Tetragonal K5Ba2Sb3 from first principles

K5Ba2Sb3 was built from K5Sr2Sb3 (I4/mmm; itself a randomly generated crystal) by replacing Sr by Ba.

Structure relaxed by PBEsol in a DFT program. Relaxed separately: the machine-learned potential PET-MAD-S 1.6.

Computing times, on virtual CPUs of a shared Intel Xeon (Granite Rapids) server
Method | k-points | One run
PBEsol | 5×5×5 | 31 s on 1 CPU
PET-MAD-S 1.6 | n/a | under 1 s on 1 CPU
One run is the wall time to compute the 10-atom cell from scratch, at fixed geometry with those k-points, plus any analysis of its bands, orbitals and charges, which differs between methods.

The crystal is tetragonal (I4/mmm). Its primitive cell in fractional coordinates:
a, b, c = 5.808, 5.808, 13.358 Å; α, β, γ = 102.56°, 77.44°, 90°
K 0.9096 0.5904 0.1808
K 0.0904 0.4096 0.8192
K 0.5904 0.9096 0.8192
K 0.5 0.5 0
K 0.4096 0.0904 0.1808
Ba 0.25 0.25 0.5
Ba 0.75 0.75 0.5
Sb 0.3245 0.6755 0.3509
Sb 0.6755 0.3245 0.6491
Sb 0 0 0

Property | PBEsol | PET-MAD-S 1.6
Band gap (eV) | 0.57 | n/a
Formation energy (eV/atom) | −0.596 | −0.807
Volume per atom (Å³) | 42.87 | 44.34
Bulk modulus (GPa) | 16 | 15
Harmonic-mean electron mass (m_e) | 0.176 | n/a
Shear modulus (GPa) | 8 | 9

In PBEsol the gap is direct; the valence edge is mainly Sb p; the conduction edge is mainly Sb s and K s.

At 0 K, PBEsol finds no imaginary vibration at the zone centre.